Relaxed structures: Cmcm TiSi2(001) on P6322 CaTa4O11(11-22)

6 cells of TiSi2(001) on 1 of CaTa4O11(11-22), with [100] along [1-100]; the film is strained by +1.9% and +1.7% in the plane and −0.8% along its normal. The learned potential PET-MAD placed the film on the substrate, for up to three pairs of terminations. DFT then relaxed up to 6 Å on each side of the interface, with the rest of the substrate held and the rest of the film rigid, and the same atoms of each slab alone.

The interface (14 Ca, 154 O, 84 Si, 56 Ta and 42 Ti atoms), relaxed in r2SCAN+rVV10:
350
Lattice="10.7429 0 0 0 13.7536 0 0 0 44.8" pbc="T T F"
O 1.354 1.031 6.636
O 8.826 1.736 6.971
O 7.32 13.141 6.955
O 5.139 10.612 7.22
O 3.227 12.827 7.358
O 5.122 1.21 7.48
O 9.055 8.022 7.539
O 1.49 8.092 7.536
O 7.33 5.806 7.58
Ta 7.04 0.978 7.725
Ta 10.585 1.361 7.731
Ta 3.074 0.932 7.801
O 2.989 5.794 7.8
O 2.819 2.9 7.912
O 0.25 5.638 8.06
O 5.281 7.679 8.18
O 0.14 3.105 8.267
Ta 3.862 11.229 8.308
Ca 7.094 11.257 8.263
Ca 8.859 4.389 8.388
Ta 1.777 4.476 8.366
Ta 10.69 7.622 8.435
Ta 7.31 7.327 8.524
Ta 3.432 7.548 8.635
O 9.596 0.206 8.908
O 1.378 0.691 9.027
O 3.276 9.472 8.981
O 7.338 2.586 9.061
O 7.034 0.01 9.434
O 9.007 6.62 9.502
O 7.633 9.244 9.498
O 5.152 11.955 9.454
O 3.659 0.59 9.662
O 2.318 11.788 9.716
O 1.676 7.339 9.824
O 10.397 9.062 9.806
O 8.572 11.583 10.129
O 2.071 4.477 10.183
O 3.973 6.731 10.305
O 6.654 6.693 10.291
Ta 1.975 13.405 10.635
Ta 8.901 13.414 10.603
Ta 5.391 13.583 10.623
O 8.425 4.359 10.679
Ta 8.869 9.728 10.874
Ca 1.681 9.761 10.903
Ta 7.199 2.918 10.962
O 5.661 4.18 10.994
O 0.043 13.267 11.05
O 5.59 1.633 11.141
Ca 3.633 2.924 11.197
O 0.015 6.174 11.222
O 8.432 1.395 11.352
Ta 1.911 6.179 11.421
Ta 8.872 6.163 11.421
Ta 5.401 6.021 11.596
O 3.985 12.923 11.743
O 6.663 12.865 11.787
O 2.117 1.191 11.868
O 8.706 8.04 11.899
O 10.426 10.578 11.975
O 3.581 5.234 12.187
O 1.801 12.141 12.243
O 2.318 7.756 12.384
O 7.69 10.309 12.441
O 7.162 5.976 12.606
O 8.952 12.853 12.606
O 5.079 7.572 12.747
O 3.346 10.081 12.894
O 7.397 3.165 12.971
O 1.33 5.248 13.098
O 9.413 5.248 13.098
Ta 0 12.079 13.189
O 3.053 2.936 13.424
Ta 3.439 11.968 13.408
Ta 7.303 11.968 13.408
O 0.293 0.16 13.806
Ta 1.79 1.456 13.797
Ca 8.952 1.456 13.797
O 0.293 2.753 13.787
O 5.371 4.888 13.81
Ta 3.581 8.333 13.797
Ca 7.162 8.333 13.797
O 5.371 11.778 13.783
Ta 3.439 4.699 14.185
Ta 7.303 4.699 14.185
O 3.053 13.73 14.17
Ta 0 4.588 14.404
O 1.33 11.419 14.495
O 9.413 11.419 14.495
O 7.397 13.501 14.622
O 3.346 6.586 14.699
O 5.079 9.095 14.846
O 8.952 3.814 14.988
O 7.162 10.691 14.988
O 7.69 6.357 15.152
O 2.318 8.911 15.209
O 1.79 4.577 15.373
O 3.581 11.454 15.373
O 10.45 6.174 15.515
O 2.026 1.767 15.739
O 8.717 8.682 15.662
O 4.041 3.849 15.866
O 6.702 3.849 15.866
Ta 5.371 10.68 15.957
O 8.425 1.538 16.191
Ta 1.932 10.569 16.176
Ta 8.811 10.569 16.176
Ca 3.581 0.058 16.564
Ta 7.162 0.058 16.564
O 5.664 1.354 16.555
O 0 3.49 16.578
Ca 1.79 6.935 16.564
Ta 8.952 6.935 16.564
O 0 10.38 16.551
O 5.664 12.515 16.574
O 8.425 12.332 16.938
Ta 1.932 3.3 16.953
Ta 8.811 3.3 16.953
Ta 5.371 3.189 17.172
O 4.041 10.02 17.263
O 6.702 10.02 17.263
O 2.026 12.103 17.39
O 8.717 5.187 17.467
O 10.45 7.696 17.614
O 3.581 2.415 17.756
O 1.79 9.292 17.756
O 2.318 4.959 17.92
O 7.69 7.512 17.977
O 7.162 3.179 18.141
O 8.952 10.056 18.141
O 5.079 4.775 18.283
O 3.346 7.284 18.43
O 7.397 0.368 18.507
O 1.33 2.451 18.634
O 9.413 2.451 18.634
Ta 0 9.281 18.725
Ta 3.439 9.171 18.944
Ta 7.303 9.171 18.944
O 3.053 0.139 18.959
O 5.371 2.091 19.346
Ta 3.581 5.536 19.332
Ca 7.162 5.536 19.332
O 5.371 8.981 19.319
O 0.293 11.117 19.342
Ta 1.79 12.413 19.332
Ca 8.952 12.413 19.332
O 0.293 13.709 19.323
Ta 3.439 1.902 19.721
Ta 7.303 1.902 19.721
O 3.053 10.933 19.706
Ta 0 1.791 19.94
O 1.33 8.622 20.031
O 9.413 8.622 20.031
O 3.346 3.789 20.235
O 7.397 10.704 20.158
O 5.079 6.298 20.382
O 8.952 1.017 20.523
O 7.162 7.894 20.523
O 7.699 3.541 20.712
O 2.353 6.084 20.815
O 1.777 1.721 20.906
O 3.579 8.613 20.934
O 10.465 3.34 21.116
O 8.722 5.855 21.21
O 4.029 0.967 21.313
O 2.076 12.72 21.299
O 6.702 1.031 21.355
Ta 5.394 7.854 21.508
Ta 1.879 7.742 21.745
Ta 8.815 7.756 21.719
O 8.36 12.509 21.682
O 0.01 7.577 21.986
Ca 3.587 10.88 22.034
O 5.649 9.691 22.094
Ta 7.095 11.034 22.101
O 5.564 12.315 22.091
O 10.729 0.62 22.215
Ca 1.774 4.143 22.179
Ta 8.949 4.154 22.16
O 8.384 9.533 22.399
Ta 1.921 0.49 22.515
Ta 8.797 0.47 22.479
Ta 5.354 0.451 22.602
O 6.824 7.218 22.79
O 4.145 7.147 22.872
O 8.686 2.339 22.958
O 2.051 9.166 23.027
O 10.447 4.877 23.264
O 2.301 2.179 23.399
O 5.028 2.16 23.515
O 1.808 6.483 23.464
O 3.618 13.587 23.451
O 7.742 4.693 23.606
O 7.077 0.343 23.658
O 9.079 7.272 23.695
O 7.329 11.325 23.996
O 9.376 13.205 24.126
O 1.363 13.205 24.184
O 3.305 4.437 24.316
O 0.2 10.615 24.421
O 3.368 10.931 24.356
Ta 3.641 6.328 24.538
Ta 0.06 6.397 24.47
Ta 7.362 6.449 24.542
Ca 8.874 9.502 24.631
Ca 7.101 2.638 24.663
O 5.491 5.997 24.771
Ta 3.627 2.538 24.907
Ta 1.902 9.65 24.972
Ta 10.725 12.33 25.206
Ta 3.457 12.67 25.216
O 5.367 12.806 25.173
O 3.139 8.096 25.327
O 0.351 8.194 25.272
Ta 7.423 12.878 25.255
O 7.278 8.08 25.504
O 2.682 1.076 25.717
O 9.121 5.92 25.689
O 8.185 0.916 25.803
O 5.206 1.977 25.904
O 1.123 5.675 25.862
O 8.884 11.596 26.004
O 1.851 11.506 26.094
Si 10.716 3.294 27.369
Si 3.442 3.829 27.405
Si 7.207 3.847 27.432
Si 1.83 6.035 27.401
Si 8.885 6.152 27.405
Ti 3.476 8.189 27.392
Si 5.324 10.252 27.399
Si 8.932 10.425 27.434
Ti 1.863 1.377 27.516
Ti 8.825 1.351 27.516
Si 5.311 6.169 27.537
Ti 7.168 8.263 27.461
Ti 0.016 8.462 27.493
Si 1.829 10.397 27.517
Si 0.004 13.236 27.643
Ti 5.385 1.417 27.683
Si 3.67 13.11 27.762
Si 7.013 13.063 27.774
Si 10.74 6.233 29.053
Si 3.554 2.171 29.223
Si 7.169 2.21 29.235
Si 8.923 13.095 29.245
Si 10.72 2.043 29.304
Ti 1.745 4.213 29.307
Ti 8.963 4.228 29.298
Ti 5.341 4.255 29.315
Si 7.134 6.25 29.266
Si 3.564 6.268 29.299
Si 1.774 8.781 29.297
Si 5.324 8.862 29.266
Si 8.954 8.865 29.282
Ti 3.589 11.025 29.345
Ti 7.128 10.997 29.321
Ti 10.722 11.065 29.303
Si 1.786 13.098 29.252
Si 5.349 13.088 29.414
Si 1.744 6.243 31.028
Si 8.952 6.252 31.01
Ti 1.778 1.386 31.053
Ti 5.354 1.4 31.056
Ti 8.933 1.388 31.061
Si 3.551 3.621 31.083
Si 7.158 3.635 31.093
Si 10.722 3.604 31.082
Si 5.356 6.254 31.061
Ti 10.724 8.241 31.064
Ti 3.559 8.255 31.099
Ti 7.149 8.256 31.077
Si 1.768 10.424 31.055
Si 5.354 10.432 31.08
Si 8.945 10.44 31.066
Si 3.538 13.121 31.098
Si 7.17 13.116 31.09
Si 10.724 13.107 31.062
Si 3.563 1.991 32.842
Si 7.144 1.991 32.842
Si 10.725 1.991 32.842
Ti 1.774 4.226 32.843
Ti 5.355 4.226 32.843
Ti 8.935 4.226 32.843
Si 3.562 6.244 32.844
Si 7.143 6.244 32.844
Si 10.724 6.244 32.844
Si 1.773 8.868 32.842
Si 5.354 8.868 32.842
Si 8.934 8.868 32.842
Ti 3.564 11.103 32.843
Ti 7.145 11.103 32.843
Ti 10.726 11.103 32.843
Si 1.772 13.12 32.844
Si 5.353 13.12 32.844
Si 8.934 13.12 32.844
Ti 1.773 1.361 34.554
Ti 5.354 1.361 34.554
Ti 8.935 1.361 34.554
Si 3.564 3.632 34.592
Si 7.144 3.632 34.592
Si 10.726 3.632 34.592
Si 1.774 6.224 34.585
Si 5.355 6.224 34.585
Si 8.936 6.224 34.585
Ti 3.564 8.238 34.554
Ti 7.145 8.238 34.554
Ti 10.726 8.238 34.554
Si 1.773 10.509 34.592
Si 5.354 10.509 34.592
Si 8.935 10.509 34.592
Si 3.564 13.101 34.585
Si 7.145 13.101 34.585
Si 10.726 13.101 34.585
Si 3.565 1.994 36.316
Si 7.146 1.994 36.316
Si 10.727 1.994 36.316
Si 1.774 8.871 36.316
Si 5.355 8.871 36.316
Si 8.936 8.871 36.316
Ti 1.774 4.204 36.379
Ti 5.355 4.204 36.379
Ti 8.936 4.204 36.379
Si 3.565 6.237 36.392
Si 7.146 6.237 36.392
Si 10.727 6.237 36.392
Ti 3.565 11.081 36.379
Ti 7.146 11.081 36.379
Ti 10.727 11.081 36.379
Si 1.775 13.114 36.392
Si 5.356 13.114 36.392
Si 8.937 13.114 36.392
Ti 1.775 1.399 38.015
Ti 5.356 1.399 38.015
Ti 8.937 1.399 38.015
Ti 3.565 8.275 38.015
Ti 7.146 8.275 38.015
Ti 10.727 8.275 38.015
Si 1.776 6.275 38.065
Si 5.357 6.275 38.065
Si 8.938 6.275 38.065
Si 3.567 13.152 38.065
Si 7.148 13.152 38.065
Si 10.729 13.152 38.065
Si 3.565 3.344 38.239
Si 7.146 3.344 38.239
Si 10.727 3.344 38.239
Si 1.775 10.221 38.239
Si 5.356 10.221 38.239
Si 8.937 10.221 38.239

The strained slab of Cmcm TiSi2(001) alone (84 Si and 42 Ti atoms), relaxed in r2SCAN+rVV10:
126
Lattice="10.7429 0 0 0 13.7536 0 0 0 24" pbc="T T F"
Si 3.552 3.379 6.579
Si 7.133 3.378 6.579
Si 10.714 3.379 6.579
Si 1.762 10.255 6.579
Si 5.342 10.255 6.579
Si 8.923 10.255 6.579
Si 1.761 6.279 6.708
Si 5.342 6.279 6.708
Si 8.923 6.279 6.708
Si 3.552 13.156 6.708
Si 7.133 13.156 6.708
Si 10.714 13.156 6.708
Ti 1.761 1.417 6.798
Ti 5.342 1.417 6.798
Ti 8.923 1.417 6.798
Ti 3.552 8.294 6.798
Ti 7.133 8.294 6.798
Ti 10.714 8.294 6.798
Ti 1.762 4.197 8.416
Ti 5.343 4.197 8.416
Ti 8.923 4.197 8.416
Si 3.552 6.224 8.377
Si 7.133 6.224 8.377
Si 10.714 6.224 8.377
Ti 3.552 11.073 8.416
Ti 7.133 11.073 8.416
Ti 10.714 11.073 8.416
Si 1.761 13.101 8.377
Si 5.342 13.101 8.377
Si 8.923 13.101 8.377
Si 3.552 2.01 8.48
Si 7.133 2.009 8.48
Si 10.714 2.01 8.48
Si 1.761 8.886 8.48
Si 5.342 8.886 8.48
Si 8.923 8.886 8.48
Ti 1.761 1.386 10.24
Ti 5.342 1.386 10.24
Ti 8.923 1.386 10.24
Si 3.552 3.611 10.223
Si 7.133 3.611 10.223
Si 10.714 3.611 10.223
Si 1.761 6.24 10.209
Si 5.342 6.24 10.209
Si 8.923 6.24 10.209
Ti 3.552 8.262 10.24
Ti 7.133 8.262 10.24
Ti 10.714 8.262 10.24
Si 1.762 10.487 10.223
Si 5.343 10.487 10.223
Si 8.924 10.487 10.223
Si 3.552 13.117 10.209
Si 7.133 13.117 10.209
Si 10.713 13.117 10.209
Si 3.552 2.003 12.001
Si 7.133 2.003 12.001
Si 10.714 2.003 12.001
Ti 1.762 4.237 12.002
Ti 5.343 4.237 12.002
Ti 8.924 4.237 12.002
Si 3.551 6.255 12.002
Si 7.132 6.255 12.002
Si 10.713 6.255 12.002
Si 1.761 8.879 12.001
Si 5.342 8.879 12.001
Si 8.923 8.879 12.001
Ti 3.553 11.114 12.002
Ti 7.134 11.114 12.002
Ti 10.715 11.114 12.002
Si 1.76 13.132 12.002
Si 5.341 13.132 12.002
Si 8.922 13.132 12.002
Ti 1.762 1.372 13.713
Ti 5.343 1.372 13.713
Ti 8.924 1.372 13.713
Si 1.762 6.236 13.744
Si 5.343 6.236 13.744
Si 8.924 6.236 13.744
Ti 3.552 8.249 13.713
Ti 7.133 8.249 13.713
Ti 10.714 8.249 13.713
Si 3.553 13.112 13.744
Si 7.134 13.112 13.744
Si 10.715 13.112 13.744
Si 3.552 3.643 13.75
Si 7.133 3.643 13.75
Si 10.714 3.643 13.75
Si 1.762 10.52 13.75
Si 5.343 10.52 13.75
Si 8.924 10.52 13.75
Si 3.553 2.005 15.475
Si 7.134 2.005 15.475
Si 10.715 2.005 15.475
Ti 1.763 4.215 15.538
Ti 5.344 4.215 15.538
Ti 8.925 4.215 15.538
Si 1.763 8.882 15.475
Si 5.344 8.882 15.475
Si 8.925 8.882 15.475
Ti 3.554 11.092 15.538
Ti 7.135 11.092 15.538
Ti 10.716 11.092 15.538
Si 3.554 6.248 15.551
Si 7.135 6.248 15.551
Si 10.716 6.248 15.551
Si 1.763 13.125 15.551
Si 5.344 13.125 15.551
Si 8.925 13.125 15.551
Ti 1.763 1.41 17.174
Ti 5.344 1.41 17.174
Ti 8.925 1.41 17.174
Si 1.765 6.286 17.223
Si 5.346 6.286 17.223
Si 8.927 6.286 17.223
Ti 3.554 8.287 17.174
Ti 7.135 8.287 17.174
Ti 10.716 8.287 17.174
Si 3.556 13.163 17.223
Si 7.136 13.163 17.223
Si 10.717 13.163 17.223
Si 3.554 3.355 17.398
Si 7.135 3.355 17.398
Si 10.716 3.355 17.398
Si 1.763 10.232 17.398
Si 5.344 10.232 17.398
Si 8.925 10.232 17.398

The interface (14 Ca, 154 O, 84 Si, 56 Ta and 42 Ti atoms), relaxed in r2SCAN+rVV10:
350
Lattice="10.7429 0 0 0 13.7536 0 0 0 46.08" pbc="T T F"
O 1.563 4.003 6.976
O 1.514 1.147 7.42
O 7.488 13.227 7.618
O 8.951 1.862 7.774
O 0.779 8.332 7.925
O 5.289 10.665 7.918
O 3.317 12.797 8.084
O 5.237 1.198 8.211
O 8.716 7.942 8.315
O 3.044 5.992 8.419
Ta 7.133 1.015 8.46
Ta 10.694 1.396 8.511
Ta 3.143 0.972 8.553
Ta 1.81 4.444 8.631
O 0.236 5.648 8.831
O 5.5 7.566 8.84
Ca 7.163 11.403 8.937
Ta 3.938 11.216 8.964
O 3.029 2.813 9.067
Ta 10.613 7.542 9.168
O 0.252 3.021 9.287
Ca 9.102 4.248 9.271
Ta 3.602 7.457 9.421
O 3.314 9.372 9.391
Ta 7.291 7.688 9.542
O 9.625 0.235 9.638
O 1.418 0.522 9.734
O 7.376 2.628 9.788
O 8.823 6.448 10.127
O 7.073 13.732 10.131
O 5.206 11.909 10.183
O 7.433 9.35 10.332
O 3.692 0.473 10.402
O 1.732 7.445 10.392
O 10.27 9.016 10.528
O 2.423 11.661 10.478
O 8.626 11.557 10.844
O 2.087 4.655 10.877
O 6.674 6.672 11.111
O 4.086 6.762 11.067
Ta 2.036 13.319 11.349
Ta 8.94 13.416 11.313
Ta 5.403 13.543 11.318
O 8.461 4.3 11.464
Ca 1.742 9.631 11.592
Ta 7.159 2.884 11.7
Ca 3.486 2.966 11.683
O 5.657 4.16 11.703
Ta 8.971 9.79 11.715
O 5.589 1.612 11.805
O 0.057 13.179 11.777
O 10.697 6.295 11.871
O 8.435 1.371 12.073
Ta 1.844 6.108 12.051
Ta 8.815 6.131 12.121
Ta 5.379 5.966 12.424
O 6.67 12.845 12.507
O 4.002 12.895 12.469
O 2.101 1.136 12.573
O 8.651 8.038 12.564
O 10.455 10.492 12.731
O 3.573 5.256 12.93
O 1.796 12.104 12.967
O 2.318 7.756 13.1
O 7.69 10.309 13.158
O 7.162 5.976 13.322
O 8.952 12.853 13.322
O 5.079 7.572 13.463
O 3.346 10.081 13.61
O 7.397 3.165 13.687
O 1.33 5.248 13.814
O 9.413 5.248 13.814
Ta 0 12.079 13.905
O 3.053 2.936 14.14
Ta 3.439 11.968 14.124
Ta 7.303 11.968 14.124
O 0.293 0.16 14.522
Ta 1.79 1.456 14.513
Ca 8.952 1.456 14.513
O 0.293 2.753 14.503
O 5.371 4.888 14.526
Ta 3.581 8.333 14.513
Ca 7.162 8.333 14.513
O 5.371 11.778 14.5
Ta 3.439 4.699 14.901
Ta 7.303 4.699 14.901
O 3.053 13.73 14.886
Ta 0 4.588 15.12
O 1.33 11.419 15.211
O 9.413 11.419 15.211
O 7.397 13.501 15.339
O 3.346 6.586 15.415
O 5.079 9.095 15.562
O 8.952 3.814 15.704
O 7.162 10.691 15.704
O 7.69 6.357 15.868
O 2.318 8.911 15.925
O 1.79 4.577 16.09
O 3.581 11.454 16.09
O 10.45 6.174 16.232
O 8.717 8.682 16.378
O 2.026 1.767 16.455
O 4.041 3.849 16.582
O 6.702 3.849 16.582
Ta 5.371 10.68 16.673
O 8.425 1.538 16.908
Ta 1.932 10.569 16.892
Ta 8.811 10.569 16.892
Ca 3.581 0.058 17.281
Ta 7.162 0.058 17.281
O 5.664 1.354 17.271
O 0 3.49 17.294
Ca 1.79 6.935 17.281
Ta 8.952 6.935 17.281
O 0 10.38 17.267
O 5.664 12.515 17.29
Ta 1.932 3.3 17.669
Ta 8.811 3.3 17.669
O 8.425 12.332 17.654
Ta 5.371 3.189 17.888
O 4.041 10.02 17.979
O 6.702 10.02 17.979
O 2.026 12.103 18.107
O 8.717 5.187 18.183
O 10.45 7.696 18.33
O 3.581 2.415 18.472
O 1.79 9.292 18.472
O 2.318 4.959 18.636
O 7.69 7.512 18.693
O 7.162 3.179 18.858
O 8.952 10.056 18.858
O 5.079 4.775 18.999
O 3.346 7.284 19.146
O 7.397 0.368 19.223
O 1.33 2.451 19.35
O 9.413 2.451 19.35
Ta 0 9.281 19.441
O 3.053 0.139 19.676
Ta 3.439 9.171 19.66
Ta 7.303 9.171 19.66
Ta 3.581 5.536 20.049
Ca 7.162 5.536 20.049
O 5.371 8.981 20.035
Ta 1.79 12.413 20.049
Ca 8.952 12.413 20.049
O 0.293 13.709 20.039
O 5.371 2.091 20.062
O 0.293 11.117 20.058
Ta 3.439 1.902 20.437
Ta 7.303 1.902 20.437
O 3.053 10.933 20.422
Ta 0 1.791 20.656
O 1.33 8.622 20.747
O 9.413 8.622 20.747
O 7.397 10.704 20.875
O 3.346 3.789 20.951
O 5.079 6.298 21.098
O 8.952 1.017 21.24
O 7.162 7.894 21.24
O 7.703 3.579 21.318
O 2.3 6.078 21.471
O 3.572 8.63 21.598
O 1.803 1.858 21.659
O 10.453 3.447 21.715
O 8.658 5.893 21.955
O 2.089 12.784 22.026
O 4.028 1.06 22.14
O 6.714 1.12 22.136
Ta 5.382 7.93 22.149
Ta 1.896 7.751 22.409
Ta 8.787 7.799 22.445
O 8.447 12.527 22.438
O 0.006 0.796 22.749
Ta 8.96 4.117 22.732
Ca 1.749 4.111 22.828
O 10.696 7.526 22.779
O 5.659 9.759 22.788
Ca 3.623 11.038 22.803
O 5.672 12.361 22.833
Ta 7.149 11.076 22.857
Ta 8.812 0.531 23.218
O 8.441 9.51 23.209
Ta 1.993 0.569 23.257
Ta 5.377 0.495 23.419
O 3.991 7.173 23.43
O 6.702 7.335 23.469
O 2.022 9.313 23.504
O 8.681 2.42 23.711
O 7.304 4.59 23.929
O 10.293 4.872 23.911
O 1.774 6.386 24.086
O 2.472 2.261 24.26
O 3.744 13.414 24.284
O 7.1 0.271 24.412
O 5.135 2.038 24.594
O 8.845 7.119 24.629
O 7.508 11.342 24.724
O 1.205 13.747 24.809
Ta 0 6.522 24.945
Ta 7.173 6.084 24.988
O 9.411 13.557 24.953
O 0.391 11.038 25.095
Ta 3.547 6.529 25.178
O 3.38 10.897 25.193
O 3.275 4.58 25.342
O 0.307 8.351 25.362
O 5.375 6.343 25.529
Ta 1.809 9.733 25.451
Ca 9.143 9.743 25.488
Ca 7.205 2.834 25.597
Ta 3.656 2.733 25.774
O 3.007 8.163 25.838
Ta 0.156 12.76 26.088
Ta 7.654 12.883 26.052
Ta 3.823 12.561 26.197
O 5.762 12.472 26.33
O 7.62 5.135 26.526
O 0.265 5.656 26.504
O 3.724 0.875 26.646
O 9.201 11.805 26.645
O 1.976 12.378 26.726
O 7.576 0.991 26.795
O 5.219 3.238 26.897
O 1.324 9.793 27.267
Si 0.195 0.54 28.283
Si 2.209 3.183 28.333
Si 3.894 0.459 28.373
Si 7.596 0.493 28.423
Ti 0.428 5.274 28.424
Si 2.29 7.196 28.44
Si 5.769 7.359 28.421
Si 9.206 7.686 28.353
Si 9.415 3.165 28.466
Si 5.73 3.27 28.544
Ti 7.565 5.296 28.489
Si 7.573 9.888 28.477
Si 4.059 10.132 28.536
Ti 5.758 12.176 28.497
Ti 3.992 5.293 28.625
Si 0.389 10.018 28.637
Ti 9.293 12.056 28.624
Ti 2.181 12.164 28.683
Si 0.412 3.212 30.142
Si 3.919 3.176 30.135
Si 9.361 5.994 30.124
Ti 5.753 1.143 30.171
Ti 2.161 1.166 30.197
Si 7.617 3.198 30.156
Si 2.208 10.065 30.23
Si 5.784 10.092 30.213
Si 0.355 12.824 30.237
Ti 9.323 1.172 30.256
Si 2.171 5.802 30.29
Si 5.784 5.923 30.27
Ti 0.398 8.019 30.268
Ti 3.982 8.065 30.259
Si 9.262 10.021 30.281
Si 4.01 12.667 30.301
Si 7.512 12.66 30.289
Ti 7.518 8.04 30.352
Si 7.53 0.546 32.01
Si 0.384 0.583 32.03
Si 3.969 0.556 32.004
Si 2.178 3.184 31.993
Si 5.762 3.193 31.955
Si 9.346 3.212 31.996
Ti 0.386 5.214 32.01
Ti 3.973 5.201 32.002
Ti 7.561 5.221 32.008
Si 2.189 7.427 32.023
Si 9.353 7.414 32.036
Si 0.397 10.078 32.002
Si 3.976 10.089 32.02
Ti 2.167 12.105 32.034
Ti 9.332 12.101 32.038
Si 5.739 7.45 32.061
Si 7.538 10.084 32.053
Ti 5.76 12.102 32.077
Ti 2.178 1.187 33.794
Ti 5.758 1.187 33.794
Ti 9.339 1.187 33.794
Si 0.385 3.205 33.794
Si 3.966 3.205 33.794
Si 7.547 3.205 33.794
Si 2.176 5.829 33.793
Si 5.757 5.829 33.793
Si 9.338 5.829 33.793
Ti 0.387 8.064 33.794
Ti 3.968 8.064 33.794
Ti 7.549 8.064 33.794
Si 2.175 10.082 33.794
Si 5.756 10.082 33.794
Si 9.337 10.082 33.794
Si 0.386 12.706 33.793
Si 3.967 12.706 33.793
Si 7.548 12.706 33.793
Si 0.387 0.593 35.542
Si 3.967 0.593 35.542
Si 7.548 0.593 35.542
Si 2.178 3.186 35.536
Si 5.758 3.186 35.536
Si 9.339 3.186 35.536
Ti 0.387 5.199 35.505
Ti 3.968 5.199 35.505
Ti 7.549 5.199 35.505
Si 2.177 7.47 35.542
Si 5.758 7.47 35.542
Si 9.339 7.47 35.542
Si 0.387 10.062 35.536
Si 3.968 10.062 35.536
Si 7.549 10.062 35.536
Ti 2.177 12.075 35.505
Ti 5.758 12.075 35.505
Ti 9.339 12.075 35.505
Ti 2.178 1.165 37.33
Ti 5.759 1.165 37.33
Ti 9.34 1.165 37.33
Si 0.388 3.198 37.343
Si 3.969 3.198 37.343
Si 7.55 3.198 37.343
Si 2.178 5.832 37.266
Si 5.759 5.832 37.266
Si 9.34 5.832 37.266
Ti 0.388 8.042 37.33
Ti 3.969 8.042 37.33
Ti 7.55 8.042 37.33
Si 2.179 10.075 37.343
Si 5.76 10.075 37.343
Si 9.341 10.075 37.343
Si 0.388 12.709 37.266
Si 3.969 12.709 37.266
Si 7.55 12.709 37.266
Si 2.18 3.236 39.015
Si 5.761 3.236 39.015
Si 9.342 3.236 39.015
Ti 0.388 5.237 38.965
Ti 3.969 5.237 38.965
Ti 7.55 5.237 38.965
Si 0.39 10.113 39.015
Si 3.971 10.113 39.015
Si 7.552 10.113 39.015
Ti 2.179 12.114 38.965
Ti 5.76 12.114 38.965
Ti 9.341 12.114 38.965
Si 0.388 0.305 39.19
Si 3.969 0.305 39.19
Si 7.55 0.305 39.19
Si 2.179 7.182 39.19
Si 5.76 7.182 39.19
Si 9.341 7.182 39.19
